Relaxed structures: R-3 BiI3(0001) on P63/mmc MoTe2(0001)

3 cells of BiI3(0001) on 13 of MoTe2(0001), with [1-100] along [7-5-20]; the film is strained by −2.4% and −2.4% in the plane and +2.1% along its normal. The learned potential PET-MAD placed the film on the substrate, for up to three pairs of terminations. DFT then relaxed up to 6 Å on each side of the interface, with the rest of the substrate held and the rest of the film rigid, and the same atoms of each slab alone.

The interface (18 Bi, 54 I, 52 Mo and 104 Te atoms), relaxed in r2SCAN+rVV10:
228
Lattice="-3.5458 12.2831 0 -8.8645 -9.2123 0 0 0 60.48" pbc="T T F"
Te -8.87 -5.118 7.164
Te -5.324 -5.118 7.164
Te -10.642 -2.047 7.164
Te -7.097 -2.047 7.164
Te -3.551 -2.047 7.164
Te -8.87 1.024 7.164
Te -5.324 1.024 7.164
Te -1.778 1.024 7.164
Te -10.642 4.094 7.164
Te -7.097 4.094 7.164
Te -3.551 4.094 7.164
Te -5.324 7.165 7.164
Te -3.551 10.236 7.164
Mo -8.871 -7.164 8.954
Mo -7.099 -4.094 8.954
Mo -8.871 -1.023 8.954
Mo -5.326 -1.023 8.954
Mo -1.78 -1.023 8.954
Mo -10.644 2.048 8.954
Mo -7.099 2.048 8.954
Mo -3.553 2.048 8.954
Mo -8.872 5.119 8.954
Mo -5.326 5.119 8.954
Mo -1.78 5.119 8.954
Mo -7.099 8.19 8.954
Mo -3.553 8.19 8.954
Te -8.87 -5.118 10.747
Te -5.325 -5.118 10.747
Te -10.643 -2.047 10.747
Te -7.098 -2.047 10.747
Te -3.552 -2.047 10.747
Te -8.87 1.024 10.747
Te -5.325 1.023 10.747
Te -1.779 1.024 10.747
Te -10.643 4.094 10.747
Te -7.098 4.094 10.747
Te -3.552 4.094 10.747
Te -5.325 7.165 10.747
Te -3.552 10.236 10.747
Te -8.865 -7.165 14.225
Te -7.092 -4.094 14.225
Te -8.865 -1.024 14.225
Te -5.319 -1.024 14.225
Te -1.773 -1.024 14.225
Te -10.638 2.047 14.225
Te -7.092 2.047 14.225
Te -3.546 2.047 14.225
Te -8.865 5.118 14.225
Te -5.319 5.118 14.225
Te -1.773 5.118 14.225
Te -7.092 8.189 14.225
Te -3.546 8.189 14.225
Mo -8.865 -5.118 16.021
Mo -5.319 -5.118 16.021
Mo -10.637 -2.047 16.021
Mo -7.092 -2.047 16.021
Mo -3.546 -2.047 16.021
Mo -8.865 1.024 16.021
Mo -5.319 1.024 16.021
Mo -1.773 1.024 16.021
Mo -10.637 4.094 16.021
Mo -7.092 4.094 16.021
Mo -3.546 4.094 16.021
Mo -5.319 7.165 16.021
Mo -3.546 10.236 16.021
Te -8.865 -7.165 17.816
Te -7.092 -4.094 17.816
Te -8.865 -1.024 17.816
Te -5.319 -1.024 17.816
Te -1.773 -1.024 17.816
Te -10.638 2.047 17.816
Te -7.092 2.047 17.816
Te -3.546 2.047 17.816
Te -8.865 5.118 17.816
Te -5.319 5.118 17.816
Te -1.773 5.118 17.816
Te -7.092 8.189 17.816
Te -3.546 8.189 17.816
Te -8.865 -5.118 21.345
Te -5.319 -5.118 21.345
Te -10.637 -2.047 21.345
Te -7.092 -2.047 21.345
Te -3.546 -2.047 21.345
Te -8.865 1.024 21.345
Te -5.319 1.024 21.345
Te -1.773 1.024 21.345
Te -10.637 4.094 21.345
Te -7.092 4.094 21.345
Te -3.546 4.094 21.345
Te -5.319 7.165 21.345
Te -3.546 10.236 21.345
Mo -8.865 -7.165 23.14
Mo -7.092 -4.094 23.14
Mo -8.865 -1.024 23.14
Mo -5.319 -1.024 23.14
Mo -1.773 -1.024 23.14
Mo -10.638 2.047 23.14
Mo -7.092 2.047 23.14
Mo -3.546 2.047 23.14
Mo -8.865 5.118 23.14
Mo -5.319 5.118 23.14
Mo -1.773 5.118 23.14
Mo -7.092 8.189 23.14
Mo -3.546 8.189 23.14
Te -8.865 -5.118 24.936
Te -5.319 -5.118 24.936
Te -10.637 -2.047 24.936
Te -7.092 -2.047 24.936
Te -3.546 -2.047 24.936
Te -8.865 1.024 24.936
Te -5.319 1.024 24.936
Te -1.773 1.024 24.936
Te -10.637 4.094 24.936
Te -7.092 4.094 24.936
Te -3.546 4.094 24.936
Te -5.319 7.165 24.936
Te -3.546 10.236 24.936
Te -8.861 -7.171 28.405
Te -7.074 -4.106 28.406
Te -8.84 -1.036 28.379
Te -5.297 -1.026 28.403
Te -1.769 -1.029 28.401
Te -10.632 2.044 28.376
Te -3.528 2.045 28.411
Te -7.067 2.053 28.387
Te -8.851 5.119 28.4
Te -5.296 5.111 28.407
Te -1.753 5.098 28.405
Te -7.077 8.18 28.408
Te -3.532 8.171 28.39
Mo -8.845 -5.129 30.205
Mo -5.303 -5.123 30.203
Mo -10.611 -2.058 30.177
Mo -7.072 -2.051 30.188
Mo -3.533 -2.057 30.201
Mo -8.85 1.022 30.158
Mo -5.306 1.025 30.195
Mo -1.763 1.012 30.205
Mo -10.629 4.084 30.181
Mo -7.078 4.095 30.191
Mo -3.525 4.088 30.209
Mo -5.301 7.156 30.197
Mo -3.533 10.222 30.174
Te -10.624 2.028 31.949
Te -8.848 -7.186 31.99
Te -7.073 -4.091 31.993
Te -8.844 -1.012 31.953
Te -5.307 -1.018 31.986
Te -1.751 -1.047 31.984
Te -7.097 2.048 31.965
Te -3.537 2.039 32.002
Te -8.865 5.104 31.981
Te -5.304 5.112 31.994
Te -1.743 5.122 31.992
Te -7.071 8.177 31.996
Te -3.51 8.175 31.965
I -3.336 4.537 35.649
I -8.048 -5.682 35.652
I -5.102 -2.637 35.66
I -2.123 0.458 35.658
I -7.445 5.55 35.663
I -4.511 8.665 35.663
I -9.306 -1.635 35.774
I -6.205 1.383 35.767
I -10.362 2.572 35.787
Bi -7.453 -3.326 37.534
Bi -1.547 2.841 37.504
Bi -5.671 3.851 37.519
Bi -6.864 7.949 37.507
Bi -3.911 11.037 37.533
Bi -8.624 0.774 37.576
I -2.765 -1.925 39.342
I -5.05 6.261 39.338
I -8.623 -8.057 39.359
I -5.674 -5.07 39.351
I -9.836 -3.985 39.367
I -6.836 -0.937 39.394
I -11.02 0.09 39.38
I -3.895 2.129 39.358
I -8.04 3.182 39.388
I -8.049 -5.719 42.799
I -5.063 -2.62 42.796
I -9.229 -1.583 42.797
I -2.137 0.464 42.797
I -6.276 1.446 42.799
I -10.381 2.497 42.796
I -3.29 4.545 42.796
I -7.456 5.582 42.797
I -4.503 8.611 42.799
Bi -7.446 -3.31 44.629
Bi -5.674 3.855 44.629
Bi -3.901 11.02 44.629
Bi -4.489 -0.235 44.65
Bi -9.807 4.883 44.65
Bi -2.716 6.93 44.65
I -8.646 -8.088 46.483
I -5.662 -4.995 46.488
I -9.798 -4.009 46.485
I -2.706 -1.962 46.485
I -6.873 -0.923 46.483
I -10.981 0.123 46.488
I -3.889 2.17 46.488
I -8.025 3.156 46.485
I -5.1 6.242 46.483
I -8.031 -5.677 49.824
I -5.099 -2.64 49.828
I -9.196 -1.611 49.823
I -2.105 0.436 49.823
I -6.259 1.489 49.824
I -10.417 2.478 49.828
I -3.326 4.526 49.828
I -7.423 5.554 49.823
I -4.486 8.654 49.824
Bi -4.487 -0.237 51.666
Bi -8.625 0.784 51.66
Bi -1.533 2.831 51.66
Bi -9.806 4.881 51.666
Bi -2.714 6.928 51.666
Bi -6.852 7.949 51.66
I -8.628 -8.12 53.492
I -5.694 -4.996 53.493
I -9.769 -3.983 53.491
I -2.678 -1.935 53.491
I -6.855 -0.955 53.492
I -11.013 0.122 53.493
I -3.921 2.169 53.493
I -7.996 3.182 53.491
I -5.082 6.21 53.492

The strained slab of R-3 BiI3(0001) alone (18 Bi and 54 I atoms), relaxed in r2SCAN+rVV10:
72
Lattice="-3.5458 12.2831 0 -8.8645 -9.2123 0 0 0 30.72" pbc="T T F"
I -8.002 -5.727 6.512
I -5.071 -2.607 6.516
I -9.243 -1.634 6.516
I -2.148 0.415 6.516
I -6.231 1.437 6.513
I -10.39 2.511 6.517
I -3.299 4.556 6.516
I -7.467 5.533 6.518
I -4.458 8.605 6.513
Bi -7.439 -3.323 8.347
Bi -8.618 0.769 8.343
Bi -1.525 2.818 8.345
Bi -5.663 3.84 8.347
Bi -6.844 7.937 8.345
Bi -3.891 11.009 8.348
I -8.591 -8.085 10.179
I -5.666 -5.06 10.176
I -9.827 -3.993 10.18
I -2.737 -1.943 10.178
I -6.822 -0.92 10.181
I -10.984 0.059 10.179
I -3.89 2.105 10.178
I -8.054 3.169 10.178
I -5.045 6.245 10.177
I -8.042 -5.732 13.515
I -5.056 -2.634 13.512
I -9.222 -1.597 13.513
I -2.131 0.45 13.513
I -6.269 1.433 13.515
I -10.375 2.484 13.512
I -3.283 4.531 13.512
I -7.45 5.568 13.513
I -4.496 8.598 13.515
Bi -7.44 -3.324 15.345
Bi -5.667 3.841 15.345
Bi -3.894 11.007 15.345
Bi -4.482 -0.249 15.366
Bi -9.801 4.869 15.366
Bi -2.709 6.916 15.366
I -8.639 -8.102 17.199
I -5.656 -5.008 17.204
I -9.792 -4.022 17.201
I -2.7 -1.975 17.201
I -6.866 -0.937 17.199
I -10.975 0.11 17.204
I -3.883 2.157 17.204
I -8.019 3.143 17.201
I -5.093 6.228 17.199
I -8.025 -5.69 20.54
I -5.092 -2.653 20.544
I -9.19 -1.624 20.539
I -2.098 0.423 20.539
I -6.252 1.475 20.54
I -10.411 2.465 20.544
I -3.319 4.512 20.544
I -7.417 5.541 20.539
I -4.479 8.64 20.54
Bi -4.48 -0.251 22.382
Bi -8.618 0.771 22.375
Bi -1.527 2.818 22.375
Bi -9.799 4.867 22.382
Bi -2.707 6.914 22.382
Bi -6.845 7.936 22.375
I -8.622 -8.133 24.208
I -5.688 -5.009 24.208
I -9.763 -3.996 24.207
I -2.671 -1.949 24.207
I -6.849 -0.968 24.208
I -11.007 0.109 24.208
I -3.915 2.156 24.208
I -7.99 3.169 24.207
I -5.076 6.197 24.208
